Relaxed surfaces of Sc2Ti3Ge4 (P21/c)

Miller indices refer to the conventional cell with roughly a = 7.0 Å, b = 7.0 Å, c = 6.8 Å, beta = 109.9°. A slab's termination, or an adsorbate's site, needn't be the most stable one. Unless it was free, the lattice is the bulk crystal's, which may come from another functional.

A (100) slab (16 Ge, 8 Sc and 12 Ti atoms, net moment 7.6 μB), relaxed in r2SCAN:
36
Lattice="6.7849 0 0 0 6.9844 0 0 0 26.9638" pbc="T T F"
Ge 0.113 0.149 7.514
Ge 3.505 3.344 7.514
Sc 1.184 4.638 8.195
Sc 4.576 5.839 8.195
Ti 2.225 1.276 8.508
Ti 5.618 2.216 8.508
Ge 5.895 4.403 10.107
Ge 2.503 6.074 10.107
Ti 3.395 3.494 10.233
Ti 0.003 6.983 10.233
Ge 4.305 0.943 10.268
Ge 0.913 2.55 10.268
Ti 1.165 4.706 11.812
Ti 4.558 5.771 11.812
Sc 2.262 1.214 12.24
Sc 5.655 2.278 12.24
Ge 3.445 3.754 12.949
Ge 0.052 6.723 12.949
Ge 4.364 0.262 14.015
Ge 0.972 3.23 14.015
Sc 5.546 4.706 14.724
Sc 2.154 5.771 14.724
Ti 6.644 1.213 15.152
Ti 3.251 2.279 15.152
Ti 4.414 0.002 16.731
Ti 1.021 3.49 16.731
Ge 3.504 4.435 16.695
Ge 0.111 6.042 16.695
Ge 1.914 0.911 16.857
Ge 5.306 2.581 16.857
Ti 5.583 4.769 18.456
Ti 2.191 5.708 18.456
Sc 6.625 1.145 18.769
Sc 3.233 2.347 18.769
Ge 0.911 3.641 19.45
Ge 4.304 6.836 19.45

A (100) slab with Ge4Sc4 beyond the crystal's formula (36 Ge, 20 Sc and 24 Ti atoms, net moment 14.6 μB), relaxed in r2SCAN:
80
Lattice="6.7849 0 0 0 13.9689 0 0 0 30.522" pbc="T T F"
Sc 4.527 8.263 7.813
Sc 1.134 9.192 7.812
Ge 2.377 6.694 8.132
Ge 5.77 10.762 8.129
Ge 6.775 7.043 9.139
Ge 3.382 10.414 9.137
Ge 0.106 0.263 9.296
Ge 3.498 3.231 9.301
Sc 1.238 4.617 9.975
Sc 4.473 5.731 9.964
Sc 1.081 11.729 9.958
Sc 4.63 12.845 9.968
Ti 2.214 1.269 10.327
Ti 5.61 2.226 10.325
Ti 2.282 8.24 10.311
Ti 5.672 9.218 10.311
Ge 5.891 4.4 11.888
Ge 2.488 6.068 11.927
Ge 5.882 11.393 11.92
Ge 2.5 13.061 11.881
Ti 6.779 0.002 12.016
Ti 3.386 3.493 12.024
Ti 0.005 6.975 11.967
Ge 4.309 7.922 12.041
Ge 0.918 9.537 12.038
Ti 3.399 10.485 11.96
Ge 4.302 0.938 12.067
Ge 0.908 2.558 12.07
Ti 1.142 4.709 13.61
Ti 4.548 5.771 13.588
Ti 1.158 11.686 13.578
Ti 4.536 12.755 13.6
Sc 2.257 1.214 14.028
Sc 5.649 2.282 14.031
Sc 2.256 8.196 14.013
Sc 5.649 9.261 14.012
Ge 3.434 3.755 14.738
Ge 0.04 6.73 14.723
Ge 3.437 10.73 14.709
Ge 0.047 13.707 14.724
Ge 4.369 0.262 15.798
Ge 0.98 3.239 15.813
Ge 4.377 7.239 15.799
Ge 0.982 10.214 15.784
Sc 5.552 4.708 16.51
Sc 2.16 5.773 16.509
Sc 5.552 11.687 16.491
Sc 2.159 12.755 16.494
Ti 6.665 1.214 16.922
Ti 3.259 2.283 16.944
Ti 6.654 8.198 16.934
Ti 3.275 9.26 16.912
Ge 3.499 4.432 18.484
Ge 0.107 6.047 18.481
Ti 1.031 10.476 18.498
Ge 3.508 11.411 18.452
Ge 0.115 13.031 18.455
Ti 4.422 13.967 18.506
Ge 1.916 0.908 18.641
Ge 5.319 2.575 18.602
Ti 1.018 3.483 18.562
Ti 4.411 6.994 18.555
Ge 1.929 7.901 18.595
Ge 5.31 9.569 18.634
Ti 5.529 4.751 20.211
Ti 2.135 5.729 20.211
Ti 5.592 11.742 20.197
Ti 2.202 12.7 20.195
Sc 3.178 9.352 20.547
Sc 6.571 1.124 20.554
Sc 3.336 2.24 20.564
Sc 6.729 8.238 20.558
Ge 0.919 10.738 21.221
Ge 4.311 13.705 21.226
Ge 1.034 3.555 21.385
Ge 4.427 6.926 21.383
Ge 5.431 3.207 22.393
Ge 2.039 7.275 22.39
Sc 3.283 4.777 22.71
Sc 6.675 5.706 22.709

A (100) slab with Ge4Ti5 beyond the crystal's formula (32 Ge, 14 Sc and 26 Ti atoms, net moment 16.2 μB), relaxed in r2SCAN:
72
Lattice="6.9844 0 0 0 13.5697 0 0 0 26.9638" pbc="T T F"
Ge 3.334 3.306 7.515
Ge 0.178 13.442 7.515
Ge 0.084 6.796 7.555
Ge 3.49 10.001 7.56
Sc 5.84 2.206 8.183
Sc 4.607 5.641 8.198
Sc 4.684 12.371 8.186
Ti 2.217 1.177 8.499
Ti 1.249 4.604 8.486
Ti 2.223 7.954 8.519
Ti 5.828 8.952 8.462
Ti 1.291 11.268 8.475
Ge 4.406 0.887 10.095
Ge 6.063 4.29 10.09
Ge 6.095 11.061 10.115
Ti 3.485 3.39 10.229
Ti 6.963 6.799 10.248
Ge 4.378 7.665 10.161
Ti 3.512 10.166 10.244
Ge 2.553 12.645 10.234
Ti 0.007 13.561 10.224
Ge 0.938 2.491 10.254
Ge 2.531 5.869 10.27
Ge 0.95 9.262 10.283
Ti 5.772 2.231 11.807
Ti 4.7 5.603 11.814
Ti 5.778 9.018 11.828
Ti 4.708 12.407 11.802
Sc 2.275 1.125 12.223
Sc 1.201 4.522 12.236
Sc 2.274 7.912 12.246
Sc 1.23 11.315 12.236
Ge 6.723 13.517 12.948
Ge 3.746 3.329 12.952
Ge 6.714 6.727 12.952
Ge 3.759 10.129 12.953
Ge 0.261 2.421 14.016
Ge 3.226 5.809 14.011
Ge 0.271 9.211 14.012
Ge 3.238 12.609 14.012
Sc 4.71 1.243 14.741
Sc 5.754 4.623 14.728
Sc 4.71 8.026 14.718
Sc 5.783 11.416 14.727
Ti 1.207 6.92 15.136
Ti 2.284 10.335 15.149
Ti 1.213 0.137 15.157
Ti 2.277 3.531 15.161
Ti 6.977 2.377 16.74
Ge 4.431 3.293 16.729
Ti 3.473 5.772 16.719
Ge 6.034 6.676 16.68
Ti 0.022 9.139 16.716
Ge 4.454 10.069 16.694
Ti 3.5 12.548 16.735
Ge 6.047 13.447 16.71
Ge 0.89 4.877 16.849
Ge 2.607 8.273 16.803
Ge 2.579 1.482 16.868
Ge 0.921 11.648 16.874
Ti 4.762 7.984 18.445
Ti 4.767 1.191 18.465
Ti 5.694 4.67 18.489
Ti 1.156 6.987 18.502
Ti 5.736 11.334 18.478
Sc 1.145 0.162 18.781
Sc 2.3 3.568 18.777
Sc 2.378 10.298 18.765
Ge 6.807 2.496 19.449
Ge 3.494 5.937 19.404
Ge 6.901 9.142 19.408
Ge 3.651 12.632 19.448

A (100) slab with Ge2Sc2 beyond the crystal's formula (34 Ge, 18 Sc and 24 Ti atoms, net moment 16.7 μB), relaxed in r2SCAN:
76
Lattice="9.7374 0 0 0.2822 9.7333 0 0 0 30.522" pbc="T T F"
Sc 4.261 7.45 7.885
Ge 1.667 7.742 8.237
Ge 0.192 0.033 9.199
Ge 5.116 5.023 9.17
Ge 5.162 9.59 9.238
Ge 9.765 4.601 9.307
Sc 7.404 0.762 9.988
Sc 4.161 2.427 9.972
Sc 2.53 5.657 10.009
Sc 9.2 7.225 9.981
Ti 0.822 2.373 10.275
Ti 7.418 4.199 10.269
Ti 2.775 8.991 10.284
Ti 5.793 7.271 10.39
Ge 6.108 2.447 11.866
Ge 2.533 3.697 11.895
Ge 1.361 7.311 11.949
Ge 7.575 8.578 11.902
Ti 4.896 0 11.996
Ge 2.477 1.118 12.032
Ge 8.698 2.439 12.013
Ti 5.008 4.871 11.981
Ti 9.877 4.869 12.013
Ti 0.29 9.728 11.995
Ge 7.485 5.987 12.06
Ge 3.927 7.302 12.077
Ti 7.314 0.777 13.581
Ti 4.193 2.452 13.579
Ti 2.573 5.603 13.606
Ti 9.178 7.316 13.619
Sc 0.846 2.401 14.008
Sc 7.455 4.078 14.013
Sc 5.852 7.263 14.018
Sc 2.727 8.974 14.023
Ge 5.103 0.151 14.719
Ge 4.856 4.647 14.729
Ge 0.354 5.005 14.738
Ge 9.865 9.526 14.726
Ge 3.006 1.561 15.784
Ge 8.24 1.919 15.793
Ge 7.994 6.414 15.803
Ge 3.514 6.773 15.796
Sc 5.641 2.488 16.509
Sc 2.513 4.165 16.514
Sc 0.915 7.325 16.499
Sc 7.527 9.036 16.504
Ti 0.787 0.963 16.916
Ti 8.904 4.113 16.943
Ti 5.783 5.788 16.941
Ti 4.201 8.983 16.903
Ge 9.453 8.997 18.445
Ge 5.612 0.578 18.462
Ti 3.22 1.696 18.509
Ti 8.089 1.695 18.541
Ge 4.399 4.127 18.509
Ge 0.883 5.448 18.49
Ti 3.352 6.571 18.527
Ti 8.201 6.565 18.526
Ge 0.826 2.868 18.627
Ge 5.805 7.721 18.62
Ge 2.281 8.988 18.573
Ge 6.989 4.118 18.656
Ti 7.586 9.027 20.132
Ti 2.538 4.192 20.247
Ti 0.866 7.308 20.238
Ti 5.679 2.367 20.253
Sc 0.829 0.909 20.513
Sc 5.693 5.803 20.534
Sc 4.179 9.074 20.541
Sc 8.936 4.138 20.55
Ge 3.331 1.965 21.215
Ge 3.167 6.533 21.322
Ge 8.217 6.708 21.284
Ge 7.981 1.542 21.352
Ge 1.974 8.557 22.285
Sc 9.118 8.848 22.637

A (100) slab with Ge8Ti10 beyond the crystal's formula (32 Ge, 12 Sc and 28 Ti atoms, net moment 17.6 μB), relaxed in r2SCAN:
72
Lattice="6.9844 0 0 0 13.5697 0 0 0 26.9638" pbc="T T F"
Ge 3.305 3.292 7.508
Ge 0.097 6.826 7.552
Ge 3.54 10.134 7.604
Ge 0.034 13.384 7.561
Sc 5.788 2.189 8.177
Sc 4.611 5.637 8.188
Ti 2.212 1.098 8.464
Ti 1.244 4.613 8.467
Ti 2.254 8.01 8.496
Ti 5.863 8.991 8.467
Ti 1.271 11.275 8.492
Ti 4.696 12.342 8.455
Ge 4.385 0.88 10.108
Ge 6.064 4.285 10.072
Ge 4.389 7.677 10.142
Ge 0.937 2.474 10.215
Ti 3.478 3.384 10.208
Ge 2.536 5.882 10.243
Ti 6.971 6.803 10.237
Ge 6.112 11.054 10.173
Ti 6.972 13.551 10.24
Ge 0.966 9.262 10.291
Ti 3.528 10.183 10.274
Ge 2.545 12.641 10.254
Ti 5.774 2.231 11.79
Ti 4.7 5.61 11.795
Ti 5.778 9.01 11.839
Ti 4.699 12.415 11.831
Sc 2.266 1.129 12.22
Sc 1.208 4.517 12.203
Sc 2.283 7.915 12.241
Sc 1.232 11.316 12.256
Ge 3.751 3.326 12.931
Ge 6.719 6.717 12.943
Ge 3.761 10.13 12.976
Ge 6.722 13.522 12.961
Ge 0.262 2.416 14.003
Ge 3.223 5.808 13.988
Ge 0.266 9.221 14.021
Ge 3.233 12.613 14.033
Sc 4.718 1.239 14.744
Sc 5.752 4.622 14.708
Sc 4.702 8.023 14.722
Sc 5.776 11.421 14.761
Ti 2.285 3.523 15.133
Ti 1.206 6.928 15.125
Ti 1.21 0.137 15.174
Ti 2.284 10.328 15.169
Ti 0.012 2.387 16.724
Ge 4.439 3.297 16.71
Ti 3.457 5.755 16.689
Ge 6.018 6.676 16.673
Ti 0.014 9.135 16.726
Ge 4.449 10.056 16.721
Ge 6.047 13.464 16.749
Ge 0.873 4.884 16.791
Ge 2.595 8.261 16.822
Ti 3.507 12.554 16.756
Ge 2.6 1.489 16.856
Ge 0.921 11.653 16.892
Ti 4.773 1.271 18.5
Ti 2.288 3.596 18.509
Ti 5.713 4.663 18.472
Ti 1.121 6.947 18.497
Ti 4.73 7.928 18.468
Ti 5.74 11.325 18.497
Sc 1.197 0.18 18.787
Sc 2.374 10.301 18.776
Ge 6.951 2.554 19.403
Ge 3.444 5.804 19.36
Ge 6.887 9.112 19.411
Ge 3.679 12.647 19.456

A (100) slab with Ge4Ti5 beyond the crystal's formula (16 Ge, 6 Sc and 14 Ti atoms, net moment 8.8 μB), relaxed in r2SCAN:
36
Lattice="6.7849 0 0 0 6.9844 0 0 0 26.9638" pbc="T T F"
Ge 0.007 0.111 7.554
Ge 3.539 3.479 7.56
Sc 1.154 4.649 8.192
Ti 4.62 5.826 8.446
Ti 2.256 1.262 8.459
Ti 5.604 2.229 8.507
Ge 2.5 6.082 10.097
Ge 0.925 2.534 10.238
Ti 3.403 3.501 10.241
Ge 5.906 4.381 10.151
Ti 6.776 6.97 10.239
Ge 4.298 0.944 10.267
Ti 1.178 4.703 11.805
Ti 4.545 5.778 11.824
Sc 2.256 1.216 12.232
Sc 5.66 2.271 12.23
Ge 3.451 3.751 12.956
Ge 0.057 6.715 12.951
Ge 4.359 0.27 14.013
Ge 0.965 3.233 14.008
Sc 5.541 4.714 14.734
Sc 2.16 5.768 14.731
Ti 6.657 1.207 15.14
Ti 3.239 2.281 15.159
Ti 4.425 0.014 16.725
Ti 1.013 3.483 16.723
Ge 3.491 4.451 16.726
Ge 0.119 6.04 16.697
Ge 5.295 2.604 16.813
Ge 1.916 0.903 16.867
Ti 6.581 1.158 18.518
Ti 5.597 4.756 18.457
Ti 2.16 5.722 18.505
Sc 3.262 2.336 18.771
Ge 0.878 3.506 19.404
Ge 4.41 6.874 19.409

A (100) slab with Ge4Sc4 beyond the crystal's formula (20 Ge, 12 Sc and 12 Ti atoms, net moment 7.4 μB), relaxed in r2SCAN:
44
Lattice="6.7849 0 0 0 6.9844 0 0 0 30.522" pbc="T T F"
Sc 4.492 1.232 7.797
Sc 1.099 2.26 7.797
Ge 5.684 3.779 8.08
Ge 2.291 6.697 8.08
Ge 6.777 0.171 9.185
Ge 3.385 3.321 9.185
Sc 1.125 4.702 9.97
Sc 4.517 5.774 9.97
Ti 2.274 1.232 10.325
Ti 5.667 2.261 10.325
Ge 5.874 4.407 11.923
Ge 2.482 6.07 11.923
Ge 4.309 0.936 12.048
Ge 0.917 2.556 12.048
Ti 3.392 3.499 11.97
Ti 6.784 6.977 11.97
Ti 1.135 4.706 13.6
Ti 4.527 5.77 13.6
Sc 2.252 1.21 14.02
Sc 5.645 2.283 14.02
Ge 3.429 3.749 14.72
Ge 0.036 6.728 14.72
Ge 4.38 0.257 15.802
Ge 0.988 3.235 15.802
Sc 5.557 4.702 16.502
Sc 2.164 5.775 16.502
Ti 6.674 1.214 16.922
Ti 3.282 2.278 16.922
Ge 3.5 4.428 18.474
Ge 0.107 6.048 18.474
Ti 4.417 0.007 18.552
Ge 1.935 0.914 18.599
Ge 5.327 2.578 18.599
Ti 1.025 3.485 18.552
Ti 5.535 4.724 20.197
Ti 2.142 5.753 20.197
Sc 6.684 1.21 20.552
Sc 3.292 2.282 20.552
Ge 1.032 3.664 21.337
Ge 4.424 6.813 21.337
Ge 2.125 0.287 22.442
Ge 5.517 3.205 22.442
Sc 3.317 4.725 22.725
Sc 6.71 5.752 22.725

A (100) slab with Ge8Sc6Ti beyond the crystal's formula (20 Ge, 12 Sc and 10 Ti atoms, net moment 1.6 μB), relaxed in r2SCAN:
42
Lattice="6.7849 0 0 0 6.9844 0 0 0 28.1817" pbc="T T F"
Sc 6.773 0.062 7.242
Sc 3.381 3.43 7.242
Ge 5.907 4.355 7.484
Ge 2.515 6.122 7.484
Ge 4.211 0.878 7.568
Ge 0.819 2.614 7.568
Ti 1.122 4.74 9.147
Ti 4.515 5.737 9.147
Sc 2.203 1.227 9.61
Sc 5.595 2.265 9.61
Ge 3.408 3.76 10.294
Ge 0.016 6.717 10.294
Ge 4.384 0.238 11.349
Ge 0.992 3.254 11.349
Sc 5.561 4.695 12.059
Sc 2.169 5.782 12.059
Ti 6.674 1.223 12.463
Ti 3.282 2.269 12.463
Ge 3.511 4.42 14.017
Ge 0.119 6.057 14.017
Ti 4.416 0 14.091
Ti 1.024 3.492 14.091
Ge 1.929 0.927 14.165
Ge 5.322 2.565 14.165
Ti 5.551 4.716 15.719
Ti 2.158 5.761 15.719
Sc 6.664 1.203 16.123
Sc 3.271 2.289 16.123
Ge 1.056 3.73 16.832
Ge 4.448 6.747 16.832
Ge 2.032 0.268 17.888
Ge 5.425 3.224 17.888
Sc 3.238 4.72 18.572
Sc 6.63 5.757 18.572
Ti 4.318 1.247 19.035
Ti 0.926 2.245 19.035
Ge 1.229 4.37 20.614
Ge 4.622 6.106 20.614
Ge 6.318 0.863 20.698
Ge 2.926 2.63 20.698
Sc 5.452 3.555 20.939
Sc 2.06 6.922 20.939
